Relaxed structures: Pnma BaCO3(101) on F-43m AlP(100)

1 cell of BaCO3(101) on 4 of AlP(100), with [010] along [001]; the film is strained by +2.6% and +0.2% in the plane and +0.1% along its normal. The learned potential PET-MAD placed the film on the substrate, for up to three pairs of terminations. DFT then relaxed up to 6 Å on each side of the interface, with the rest of the substrate held and the rest of the film rigid, and the same atoms of each slab alone.

The interface (28 Al, 16 Ba, 16 C, 48 O and 28 P atoms), relaxed in r2SCAN+rVV10:
136
Lattice="3.8633 3.8633 0 -7.7267 7.7267 0 0 0 51.2" pbc="T T F"
Al 1.935 1.935 6.597
P -1.929 3.616 6.569
P 1.932 4.116 6.57
Al -1.928 5.798 6.597
P -5.792 7.479 6.569
P -1.931 7.98 6.57
Al 0.001 0 7.977
Al -3.862 3.863 7.977
Al 0 3.86 7.98
Al -3.864 7.724 7.98
P 0.017 1.929 9.37
P -3.846 5.792 9.37
P -0.017 5.794 9.367
P -3.88 9.657 9.367
Al -1.929 5.795 10.745
Al 1.932 5.794 10.72
Al -5.792 9.659 10.745
Al -1.932 9.657 10.72
P -1.932 3.863 12.097
P 1.932 3.863 12.097
P -5.795 7.727 12.097
P -1.932 7.727 12.097
Al 0 0 13.463
Al -3.863 3.863 13.463
Al 0 3.863 13.463
Al -3.863 7.727 13.463
P 0 1.932 14.829
P -3.863 5.795 14.829
P 0 5.795 14.829
P -3.863 9.658 14.829
Al -1.932 1.932 16.195
Al 1.932 1.932 16.195
Al -5.795 5.795 16.195
Al -1.932 5.795 16.195
P -1.932 3.863 17.561
P 1.932 3.863 17.561
P -5.795 7.727 17.561
P -1.932 7.727 17.561
Al -3.863 3.878 18.936
Al -0.003 3.879 18.92
Al -7.719 7.729 18.928
Al -3.868 7.702 18.933
P 0.01 1.952 20.281
P -3.878 5.788 20.338
P -0.037 5.806 20.299
P -3.82 9.643 20.274
Al -1.946 1.961 21.618
Al -5.745 9.661 21.607
Al -1.947 5.843 21.726
Al -1.952 9.567 21.735
P 2.125 3.891 22.978
P -5.915 7.738 22.974
P -2.182 3.868 23.058
P -1.774 7.693 23.261
Al -0.026 3.814 23.602
Al -3.913 7.394 23.94
O -0.004 3.278 25.374
Ba 0.2 0.423 25.58
O -4.055 6.766 25.658
C 1.141 3.53 26.015
O -2.277 9.893 26.177
O 1.458 4.723 26.265
O 1.862 2.542 26.367
Ba -2.703 3.6 26.359
C -4.904 6.056 26.405
O -1.153 5.985 27.269
O -4.383 5.434 27.394
C -0.483 5.304 28.129
Ba -2.893 7.896 28.127
O 0.272 0.711 28.316
O -0.84 4.085 28.406
O 0.562 5.803 28.69
C -6.65 7.678 28.965
Ba 1.754 3.181 29.064
O -5.464 8.1 29.278
O -3.171 10.367 29.35
O -2.767 6.183 30.274
O -1.211 7.791 30.356
Ba -2.305 3.433 30.673
C -1.644 6.634 30.732
O 2.662 4.616 31.125
O 0.285 2.44 31.256
C -0.121 1.261 31.621
O -0.966 5.923 31.56
Ba -5.32 6.41 31.557
O -3.646 8.609 32.339
O 0.518 0.593 32.514
C -3.004 7.946 33.233
Ba 2.186 2.795 33.304
O -2.151 3.281 33.289
O -3.411 6.766 33.6
O -1.921 8.446 33.73
C -1.478 2.571 34.122
Ba -0.82 5.77 34.18
O 1.959 5.265 34.485
O -0.39 3.059 34.625
O -5.291 8.7 35.37
O -3.777 10.36 35.501
Ba -4.862 5.989 35.805
C -4.201 9.191 35.865
O 0.106 7.173 36.257
O -2.271 4.996 36.388
Ba -0.15 1.24 36.689
O -3.522 8.48 36.693
C -2.678 3.817 36.754
O 1.524 3.438 37.471
O -2.038 3.15 37.646
C 2.166 2.776 38.365
Ba -0.37 5.351 38.436
O -4.708 5.837 38.422
O -5.968 9.322 38.732
O 3.249 3.276 38.863
C -4.035 5.128 39.255
Ba -3.376 8.327 39.313
O -0.597 7.821 39.618
O -2.947 5.615 39.758
O -0.213 3.61 40.592
O 1.344 5.21 40.64
Ba 0.248 0.871 40.944
C 0.943 4.034 40.973
O -4.892 7.581 41.501
O -2.58 9.841 41.464
O 1.722 3.254 41.649
C -5.296 6.411 41.876
Ba -2.723 3.83 41.954
O -4.588 5.706 42.679
O -1.239 6.207 42.986
C -0.401 5.376 43.542
Ba -3.068 8.047 43.487
O 0.208 0.931 43.705
O -0.763 4.166 43.771
O 0.793 5.759 43.812
Ba 1.742 3.26 44.239
C -6.693 7.83 44.291
O -5.516 8.245 44.586
O -3.24 10.506 44.557

The strained slab of Pnma BaCO3(101) alone (16 Ba, 16 C and 48 O atoms), relaxed in r2SCAN+rVV10:
80
Lattice="3.8633 3.8633 0 -7.7267 7.7267 0 0 0 33.6" pbc="T T F"
O -0.182 3.533 7.228
O 1.411 5.13 7.232
Ba 0.303 0.787 7.534
C 1 3.946 7.511
O -4.935 7.584 8.022
O -2.633 9.86 7.98
O 1.83 3.117 8.091
Ba -2.639 3.722 8.3
C -5.305 6.378 8.269
O -4.481 5.556 8.857
O -1.11 6.058 9.111
C -0.404 5.353 9.916
Ba -2.982 7.929 9.851
O 0.301 0.782 10.129
O -0.822 4.191 10.304
O 0.753 5.776 10.313
Ba 1.777 3.164 10.842
C -6.648 7.727 10.807
O -3.187 10.413 11.137
O -5.491 8.15 11.19
O -2.792 6.186 12.09
O -1.202 7.769 12.13
Ba -2.32 3.426 12.472
C -1.659 6.628 12.532
O 2.648 4.61 12.924
O 0.271 2.434 13.055
C -0.136 1.254 13.421
O -0.981 5.917 13.36
Ba -5.335 6.404 13.356
O -3.66 8.602 14.138
O 0.504 0.587 14.313
C -3.018 7.94 15.032
Ba 2.172 2.788 15.103
O -2.166 3.275 15.089
O -3.426 6.76 15.399
O -1.936 8.44 15.53
C -1.493 2.565 15.922
Ba -0.834 5.764 15.98
O 1.945 5.259 16.285
O -0.405 3.053 16.425
O -5.305 8.694 17.169
O -3.792 10.354 17.3
Ba -4.876 5.983 17.605
C -4.215 9.184 17.664
O 0.091 7.166 18.057
O -2.286 4.99 18.187
Ba -0.164 1.233 18.489
O -3.537 8.473 18.492
C -2.692 3.811 18.553
O 1.51 3.432 19.271
O -2.053 3.143 19.446
C 2.152 2.769 20.165
Ba -0.385 5.345 20.235
O -4.722 5.831 20.221
O -5.982 9.316 20.532
O 3.234 3.269 20.662
C -4.049 5.121 21.054
Ba -3.391 8.321 21.112
O -0.612 7.815 21.417
O -2.961 5.609 21.557
O -0.227 3.603 22.392
O 1.33 5.204 22.44
Ba 0.233 0.865 22.743
C 0.929 4.028 22.773
O -4.906 7.575 23.3
O -2.594 9.835 23.263
O 1.708 3.247 23.448
C -5.31 6.404 23.675
Ba -2.738 3.824 23.753
O -4.602 5.7 24.478
O -1.253 6.201 24.785
C -0.415 5.37 25.341
Ba -3.083 8.04 25.287
O 0.193 0.925 25.505
O -0.777 4.16 25.571
O 0.778 5.753 25.611
Ba 1.728 3.254 26.038
C -6.707 7.823 26.09
O -5.53 8.239 26.385
O -3.254 10.499 26.356

The interface (28 Al, 16 Ba, 16 C, 48 O and 28 P atoms), relaxed in r2SCAN+rVV10:
136
Lattice="3.8633 3.8633 0 -7.7267 7.7267 0 0 0 53.76" pbc="T T F"
P -1.929 3.85 6.81
P -5.793 7.714 6.81
Al -3.37 3.862 8.502
Al -0.495 3.865 8.506
Al -7.234 7.725 8.502
Al -4.359 7.729 8.506
P 0.002 1.931 9.774
P -3.861 5.794 9.774
P -0.004 5.797 9.777
P -3.867 9.661 9.777
Al 1.932 1.963 11.157
Al -1.931 5.826 11.157
Al 1.933 5.763 11.152
Al -1.93 9.626 11.152
P -1.931 3.861 12.493
P 1.931 3.864 12.532
P -5.794 7.724 12.493
P -1.932 7.727 12.532
Al 0 0 13.874
Al -3.863 3.863 13.874
Al 0 3.863 13.874
Al -3.863 7.727 13.874
P 0 1.932 15.24
P -3.863 5.795 15.24
P 0 5.795 15.24
P -3.863 9.658 15.24
Al -1.932 1.932 16.606
Al 1.932 1.932 16.606
Al -5.795 5.795 16.606
Al -1.932 5.795 16.606
P -1.932 3.863 17.972
P 1.932 3.863 17.972
P -5.795 7.727 17.972
P -1.932 7.727 17.972
Al 0 0 19.337
Al -3.863 3.863 19.337
Al 0 3.863 19.337
Al -3.863 7.727 19.337
P 0.039 1.926 20.72
P -3.944 5.808 20.711
P 0.049 5.788 20.678
P -3.883 9.658 20.721
Al -1.932 5.82 21.926
Al 1.965 5.692 22.079
Al -2.011 9.694 22.149
Al 1.958 1.974 22.152
P -1.873 3.881 23.229
P -1.934 7.652 23.43
P 2.064 3.864 23.621
P -5.901 7.794 23.555
Al -0.029 3.515 24.631
Al -3.733 4.096 24.584
Al -3.941 7.098 24.565
Al 0.095 0.452 25.278
P -3.986 5.568 26.198
P -0.612 2.34 26.384
O -3.438 10.872 26.618
O -5.548 8.211 27.412
C -6.388 7.282 27.576
Ba -2.64 7.815 27.996
O -0.283 6.751 28.511
O -6.453 6.551 28.614
Ba 1.848 2.993 28.733
O -2.001 5.378 28.827
C -0.748 5.625 28.933
O 0.044 4.772 29.509
O -0.442 1.413 29.57
Ba -2.311 3.284 30.416
C 0.224 0.762 30.452
O -3.008 7.744 30.6
O -6.33 8.907 30.811
O -4.113 11.259 30.946
C -2.242 6.98 31.319
Ba -5.414 6.314 31.369
O -1.064 7.395 31.647
O -2.674 5.843 31.735
O 1.639 5.455 32.644
O -0.614 3.154 32.657
Ba 2.121 2.681 33.007
C -1.081 2.019 33.066
O -4.502 7.728 33.459
O -3.015 9.415 33.589
O -0.403 1.308 33.894
Ba -0.894 5.658 33.891
C -3.422 8.235 33.955
O -3.083 3.993 34.673
O -2.782 7.568 34.848
O 2.275 2.529 35.623
C -2.441 3.331 35.567
Ba -4.978 5.906 35.638
O 1.015 6.014 35.934
O -1.359 3.831 36.064
Ba -0.257 1.155 36.514
C -4.779 9.546 36.456
O -5.205 8.377 36.819
O -3.691 10.034 36.959
O -0.864 7.948 37.703
O -3.214 5.745 37.835
Ba -0.435 5.238 38.139
C -3.638 4.576 38.199
O 0.669 2.558 38.591
O 2.155 4.245 38.722
O -2.96 3.865 39.027
Ba -3.45 8.214 39.023
C 1.748 3.065 39.087
O -5.639 6.55 39.805
O 2.388 2.398 39.98
C -4.997 5.887 40.699
Ba 0.193 0.736 40.77
O -0.282 5.086 40.756
O -1.542 8.57 41.066
O -3.915 6.387 41.196
Ba -2.813 3.712 41.647
C 0.392 4.376 41.589
O -0.034 3.206 41.952
O 1.48 4.864 42.092
O -3.513 10.584 42.926
O -5.819 8.322 42.974
C -6.221 7.146 43.307
Ba -3.053 7.846 43.278
O -2.017 5.226 43.797
O -0.466 6.829 43.834
O -5.441 6.365 43.982
C -0.87 5.659 44.209
Ba 1.703 3.078 44.288
O -0.161 4.954 45.013
O -0.676 1.592 45.32
Ba -2.506 3.432 45.821
C 0.162 0.761 45.876
O -3.092 7.906 46.039
O -6.371 8.871 46.146
O -4.063 11.141 46.105
Ba -5.421 6.371 46.572
C -2.267 7.078 46.625
O -2.677 5.891 46.89
O -1.089 7.494 46.919
